Relaxed crystal structures

BiGeS4 (I-42m), relaxed in r2SCAN+rVV10:
{"group": "I-42m", "cell": {"a": 5.32, "c": 10.847}, "sites": [["Bi", "2a", 0, 0, 0], ["Ge", "2b", 0, 0, 0.5], ["S", "8i", 0.2158, 0.2158, 0.3612]]}

BiGeS4 (P-1), relaxed in r2SCAN+rVV10:
{"group": "P-1", "cell": {"a": 6.764, "b": 6.75, "c": 6.905, "alpha": 106.6, "beta": 88.37, "gamma": 86.05}, "sites": [["Bi", "2i", 0.281, 0.2783, 0.0219], ["Ge", "2i", 0.7755, 0.2969, 0.2077], ["S", "2i", 1.0218, 0.3391, 0.434], ["S", "2i", 0.9072, 0.2231, 0.8957], ["S", "2i", 0.5848, 0.0656, 0.2611], ["S", "2i", 0.579, 0.5835, 0.2757]]}

BiGeS4 (P2/c), relaxed in r2SCAN+rVV10:
{"group": "P2/c", "cell": {"a": 6.77, "b": 6.695, "c": 13.982, "beta": 105.04}, "sites": [["Bi", "4g", 0.2575, 0.2841, 0.0062], ["Ge", "4g", 0.298, 0.7868, 0.1041], ["S", "4g", 0.345, 0.0408, 0.2189], ["S", "4g", 0.2186, 0.8987, 0.9496], ["S", "4g", 0.0586, 0.5895, 0.1317], ["S", "4g", 0.5719, 0.5963, 0.1342]]}

BiGeS4 (P-1), relaxed in r2SCAN+rVV10:
{"group": "P-1", "cell": {"a": 7.076, "b": 6.838, "c": 7.42, "alpha": 80.98, "beta": 116.4, "gamma": 96.85}, "sites": [["Bi", "2i", 0.184, 0.7136, 0.6821], ["Ge", "2i", 0.1134, 0.9202, 0.2216], ["S", "2i", 0.2303, 0.0161, 0.9838], ["S", "2i", 0.2575, 0.0803, 0.4892], ["S", "2i", 0.1556, 0.604, 0.3441], ["S", "2i", 0.5095, 0.5023, 0.8624]]}

BiGeS4 (C2/m), relaxed in r2SCAN+rVV10:
{"group": "C2/m", "cell": {"a": 9.412, "b": 10.238, "c": 6.105, "beta": 107.8}, "sites": [["Bi", "4g", 0, 0.2133, 0], ["Ge", "4i", 0.2356, 0, 0.5953], ["S", "4i", 0.1515, 0, 0.2114], ["S", "4i", 0.4905, 0, 0.6657], ["S", "8j", 0.1922, 0.1884, 0.7277]]}

BiGeS4 (P21/c), relaxed in r2SCAN+rVV10:
{"group": "P2_1/c", "cell": {"a": 6.263, "b": 5.974, "c": 16.201, "beta": 105.85}, "sites": [["Bi", "4e", 0.7336, 0.3227, 0.0674], ["Ge", "4e", 0.8312, 0.0738, 0.2648], ["S", "4e", 0.8269, 0.4564, 0.2413], ["S", "4e", 0.5704, -0.0119, 0.1503], ["S", "4e", 0.8258, -0.0305, 0.3929], ["S", "4e", 0.893, 0.954, 0.0353]]}

BiGeS4 (P1), no spin, relaxed in r2SCAN+rVV10:
{"group": "P1", "cell": {"a": 7.325, "b": 5.881, "c": 8.743, "alpha": 66.01, "beta": 65.28, "gamma": 88.22}, "sites": [["Bi", "1a", 0.287, 0.292, 0.014], ["Bi", "1a", 0.7046, 0.6957, 0.9967], ["Ge", "1a", 0.0401, 0.8857, 0.5255], ["Ge", "1a", 0.738, 0.3903, 0.5273], ["S", "1a", 0.0552, 0.3048, 0.445], ["S", "1a", 0.722, 0.7244, 0.595], ["S", "1a", 0.3109, 0.8959, 0.2839], ["S", "1a", 0.09, 0.7112, 0.7802], ["S", "1a", 0.6158, 0.3858, 0.3386], ["S", "1a", 0.4947, 0.0913, 0.7899], ["S", "1a", -0.0294, 0.9884, 0.1258], ["S", "1a", 0.8128, 0.129, 0.9702]]}

BiGeS4 (P-3), relaxed in r2SCAN+rVV10:
{"group": "P-3", "cell": {"a": 6.86, "c": 41.368}, "sites": [["S", "6g", 0.3082, 0.0911, 0.0104], ["S", "2c", 0, 0, 0.0836], ["S", "2d", "1/3", "2/3", 0.0818], ["S", "2d", "2/3", "1/3", 0.0827], ["Bi", "6g", 0.3335, -0.0012, 0.1181], ["S", "6g", 0.6694, 0.0023, 0.1637], ["Bi", "2c", 0, 0, 0.2094], ["Bi", "2d", "1/3", "2/3", 0.209], ["Bi", "2d", "2/3", "1/3", 0.2094], ["S", "6g", 0.3334, -0.0029, 0.2446], ["S", "2d", "1/3", "2/3", 0.3244], ["S", "6g", 0.8306, 0.1637, 0.3247], ["Ge", "2c", 0, 0, 0.358], ["Ge", "6g", 0.4999, -0.0001, 0.3578], ["S", "2d", "2/3", "1/3", 0.3911], ["S", "6g", 0.1681, 0.8343, 0.3912], ["S", "2d", "1/3", "2/3", 0.4667], ["S", "6g", 0.8331, 0.1664, 0.4667], ["Ge", "1b", 0, 0, 0.5], ["Ge", "3f", 0.5, 0, 0.5]]}

BiGeS4 (P21212), relaxed in r2SCAN+rVV10:
{"group": "P2_12_12", "cell": {"a": 6.769, "b": 13.489, "c": 6.693}, "sites": [["Bi", "4c", 0.865, 0.7569, 0.2837], ["Ge", "4c", 0.8791, 0.8546, 0.7857], ["S", "4c", 0.8611, 0.9694, 0.0397], ["S", "4c", 0.9062, 0.7005, 0.8985], ["S", "4c", 0.6188, 0.8783, 0.5939], ["S", "4c", 0.1315, 0.8874, 0.5904]]}

BiGeS4 (P-1), relaxed in r2SCAN+rVV10:
{"group": "P-1", "cell": {"a": 11.473, "b": 6.897, "c": 9.546, "alpha": 111.47, "beta": 109.23, "gamma": 75.94}, "sites": [["Bi", "2i", 0.8413, 0.6892, 0.884], ["Bi", "2i", 0.3903, 0.7541, -0.0968], ["Ge", "2i", 0.0998, 0.8626, 0.2134], ["Ge", "2i", 0.67, 0.7725, 0.2338], ["S", "2i", 0.9016, 0.0179, 0.2495], ["S", "2i", 0.8702, 0.8182, 0.3489], ["S", "2i", 0.0833, 0.6946, 0.9596], ["S", "2i", 0.6268, 0.594, 0.9753], ["S", "2i", 0.2292, 0.0927, 0.3083], ["S", "2i", 0.6389, 0.5677, 0.3451], ["S", "2i", 0.1727, 0.6462, 0.3527], ["S", "2i", 0.5392, 0.069, 0.253]]}

BiGeS4 (C2/c), relaxed in r2SCAN+rVV10:
{"group": "I2/a", "cell": {"a": 12.221, "b": 10.264, "c": 9.534, "beta": 107.99}, "sites": [["Bi", "8f", 0.0075, 0.2132, 0.0464], ["Ge", "8f", 0.2964, 0.004, 0.2389], ["S", "8f", 0.1058, -0.0092, 0.1511], ["S", "8f", 0.3329, 0.0033, 0.491], ["S", "8f", 0.362, 0.1869, 0.1816], ["S", "8f", 0.3641, 0.8128, 0.2045]]}

BiGeS4 (P21212), relaxed in r2SCAN:
{"group": "P2_12_12", "cell": {"a": 6.837, "b": 13.723, "c": 6.859}, "sites": [["Bi", "4c", 0.8732, 0.7545, 0.2797], ["Ge", "4c", 0.8844, 0.8528, 0.7894], ["S", "4c", 0.8647, 0.9679, 0.0333], ["S", "4c", 0.9053, 0.7019, 0.9048], ["S", "4c", 0.6268, 0.8753, 0.6002], ["S", "4c", 0.1365, 0.8844, 0.6011]]}

BiGeS4 (P-1), relaxed in r2SCAN:
{"group": "P-1", "cell": {"a": 11.765, "b": 6.921, "c": 10.049, "alpha": 109.88, "beta": 110.7, "gamma": 77.52}, "sites": [["Bi", "2i", 0.845, 0.6838, 0.8769], ["Bi", "2i", 0.3962, 0.7488, 0.9017], ["Ge", "2i", 0.0927, 0.8643, 0.212], ["Ge", "2i", 0.6701, 0.7688, 0.2248], ["S", "2i", 0.897, 0.0043, 0.2303], ["S", "2i", 0.8671, 0.8188, 0.3375], ["S", "2i", 0.0818, 0.7067, 0.9736], ["S", "2i", 0.6278, 0.6014, 0.98], ["S", "2i", 0.2137, 0.1083, 0.3138], ["S", "2i", 0.6402, 0.5636, 0.333], ["S", "2i", 0.1621, 0.6446, 0.3439], ["S", "2i", 0.5408, 0.0547, 0.2403]]}

BiGeS4 (P-1), relaxed in r2SCAN+rVV10:
{"group": "P-1", "cell": {"a": 7.183, "b": 9.047, "c": 9.904, "alpha": 75.45, "beta": 82.08, "gamma": 76.53}, "sites": [["Bi", "2i", 0.0195, 0.2736, 0.1223], ["Bi", "2i", 0.376, 0.7323, 0.5265], ["Ge", "2i", 0.2277, 0.0763, 0.7324], ["Ge", "2i", 0.3212, 0.4114, 0.814], ["S", "2i", 0.0885, 0.8924, 0.1964], ["S", "2i", 0.0742, 0.5473, 0.6917], ["S", "2i", 0.1741, 1.0182, 0.3178], ["S", "2i", 0.269, 0.4774, 0.0186], ["S", "2i", 0.2709, 0.2114, 0.5194], ["S", "2i", 0.348, 0.8223, 0.7738], ["S", "2i", 0.3528, 0.153, 0.8919], ["S", "2i", 0.4215, 0.5313, 0.3215]]}

GeS2 (Ibam), no spin, relaxed in r2SCAN+rVV10:
{"group": "Ibam", "cell": {"a": 8.789, "b": 5.999, "c": 5.859}, "sites": [["Ge", "4a", 0, 0, 0.25], ["S", "8j", 0.1283, 0.2075, 0]]}
